Relaxed surfaces of NiAl5Ga4 (P4/mmm)

Miller indices refer to the conventional cell with roughly a = 2.9 Å, c = 19.8 Å. A slab's termination, or an adsorbate's site, needn't be the most stable one. Unless it was free, the lattice is the bulk crystal's, which may come from another functional.

A (001) slab (5 Al, 4 Ga and 1 Ni atoms), relaxed in r2SCAN with the first 4 atoms held:
10
Lattice="2.8481 0 0 0 2.8481 0 0 0 31.1295" pbc="T T F"
Ga 0 0 13.012
Al 1.424 1.424 15.093
Ni 0 0 16.555
Al 1.424 1.424 18.017
Al 1.424 1.424 6.89
Ga 0 0 8.956
Al 1.424 1.424 10.958
Ga 0 0 20.177
Al 1.424 1.424 22.375
Ga 0 0 24.478

A (001) slab (5 Al, 4 Ga and 1 Ni atoms), relaxed in r2SCAN with the first 4 atoms held:
10
Lattice="2.8481 0 0 0 2.8481 0 0 0 31.1149" pbc="T T F"
Al 1.424 1.424 12.947
Ga 0 0 14.993
Al 1.424 1.424 17.074
Ni 0 0 18.536
Ga 0 0 6.899
Al 1.424 1.424 8.954
Ga 0 0 10.969
Al 1.424 1.424 20.009
Ga 0 0 22.154
Al 1.424 1.424 24.333

A (105) slab (25 Al, 20 Ga and 5 Ni atoms), relaxed in r2SCAN with the first 10 atoms held:
50
Lattice="2.8481 0 0 0 23.8487 0 0 0 23.6574" pbc="T T F"
Al 1.424 20.77 11.559
Al 1.424 1.932 11.739
Ga 0 23.289 11.66
Ga 0 4.383 11.788
Al 1.424 6.822 11.829
Ni 0 18.747 11.829
Ga 0 9.262 11.869
Al 1.424 11.712 11.918
Ga 0 14.204 11.998
Al 1.424 16.724 12.098
Al 1.424 0.215 7.044
Ga 0 2.687 7.039
Ga 0 7.767 7.021
Al 1.424 5.225 7.101
Al 1.424 10.232 7.212
Ga 0 12.648 7.182
Al 1.424 15.08 7.41
Ga 0 17.628 7.405
Ni 0 22.113 7.446
Al 1.424 20.119 7.519
Ga 0 1.109 9.41
Al 1.424 3.562 9.422
Ga 0 6.054 9.449
Al 1.424 22.416 9.358
Al 1.424 8.485 9.47
Ga 0 10.949 9.579
Al 1.424 13.358 9.633
Ni 0 20.381 9.596
Ga 0 15.897 9.762
Al 1.424 18.384 9.821
Al 1.424 19.109 13.836
Ga 0 21.596 13.895
Al 1.424 0.286 14.024
Ga 0 2.695 14.078
Ni 0 17.112 14.062
Al 1.424 5.16 14.187
Ga 0 7.59 14.208
Al 1.424 10.083 14.236
Ga 0 12.536 14.248
Al 1.424 15.077 14.3
Al 1.424 17.374 16.138
Ni 0 15.38 16.212
Al 1.424 22.413 16.248
Ga 0 19.866 16.253
Al 1.424 3.413 16.445
Ga 0 0.997 16.476
Ga 0 5.878 16.636
Al 1.424 8.42 16.557
Ga 0 10.958 16.618
Al 1.424 13.43 16.614

A (103) slab (20 Al, 16 Ga and 4 Ni atoms), relaxed in r2SCAN with the first 14 atoms held:
40
Lattice="2.8481 0 0 0 20.9517 0 0 0 24.0928" pbc="T T F"
Ga 0 10.542 10.254
Al 1.424 8.153 10.746
Ni 0 18.629 10.746
Ga 0 5.764 11.239
Al 1.424 16.713 11.45
Al 1.424 3.361 11.725
Ga 0 14.232 11.902
Ga 0 0.912 12.191
Al 1.424 11.783 12.368
Al 1.424 19.383 12.643
Ga 0 9.381 12.854
Al 1.424 6.991 13.347
Ni 0 17.467 13.347
Ga 0 4.602 13.839
Ga 0 2.986 7.044
Al 1.424 13.849 7.274
Al 1.424 0.643 7.515
Ga 0 11.485 7.561
Al 1.424 9.245 8.142
Ni 0 19.792 8.311
Ga 0 6.915 8.571
Al 1.424 17.88 8.82
Al 1.424 4.541 8.947
Ga 0 15.456 9.191
Ga 0 2.086 9.654
Al 1.424 12.901 9.821
Al 1.424 20.547 10.109
Al 1.424 15.549 13.983
Al 1.424 2.243 14.271
Ga 0 13.058 14.439
Ga 0 20.64 14.902
Al 1.424 10.604 15.146
Al 1.424 18.216 15.273
Ga 0 8.23 15.522
Ni 0 16.304 15.782
Al 1.424 5.899 15.951
Ga 0 3.659 16.532
Al 1.424 14.501 16.578
Al 1.424 1.295 16.819
Ga 0 12.159 17.048

A (110) slab (30 Al, 24 Ga and 6 Ni atoms), relaxed in r2SCAN with the first 20 atoms held:
60
Lattice="4.0278 0 0 0 19.1303 0 0 0 24.0495" pbc="T T F"
Ni 0 0 11.018
Al 2.014 1.462 11.018
Ga 0 3.543 11.018
Al 2.014 5.589 11.018
Ga 0 7.584 11.018
Al 2.014 9.565 11.018
Ga 0 11.546 11.018
Al 2.014 13.541 11.018
Ga 0 15.587 11.018
Al 2.014 17.669 11.018
Ni 2.014 0 13.032
Al 0 1.462 13.032
Ga 2.014 3.543 13.032
Al 0 5.589 13.032
Ga 2.014 7.584 13.032
Al 0 9.565 13.032
Ga 2.014 11.546 13.032
Al 0 13.541 13.032
Ga 2.014 15.587 13.032
Al 0 17.669 13.032
Ga 0 3.407 6.817
Ga 0 7.568 6.821
Ga 0 11.562 6.821
Ga 0 15.724 6.817
Al 2.014 5.505 6.946
Al 2.014 9.565 6.924
Al 2.014 13.625 6.946
Al 2.014 1.407 7.007
Al 2.014 17.723 7.007
Ni 0 0 7.261
Ga 2.014 3.56 8.961
Al 0 5.603 8.953
Ga 2.014 7.59 8.959
Al 0 9.565 8.964
Ga 2.014 11.541 8.959
Al 0 13.527 8.953
Ga 2.014 15.571 8.961
Ni 2.014 0 9.085
Al 0 1.524 9.054
Al 0 17.606 9.054
Ni 0 0 14.964
Al 2.014 1.524 14.995
Al 2.014 17.606 14.995
Ga 0 3.56 15.089
Al 2.014 5.603 15.097
Ga 0 7.59 15.091
Al 2.014 9.565 15.086
Ga 0 11.541 15.091
Al 2.014 13.527 15.097
Ga 0 15.571 15.089
Ni 2.014 0 16.788
Al 0 1.407 17.042
Al 0 17.723 17.042
Al 0 5.505 17.103
Al 0 9.565 17.125
Al 0 13.625 17.103
Ga 2.014 3.407 17.233
Ga 2.014 7.568 17.228
Ga 2.014 11.562 17.228
Ga 2.014 15.724 17.233
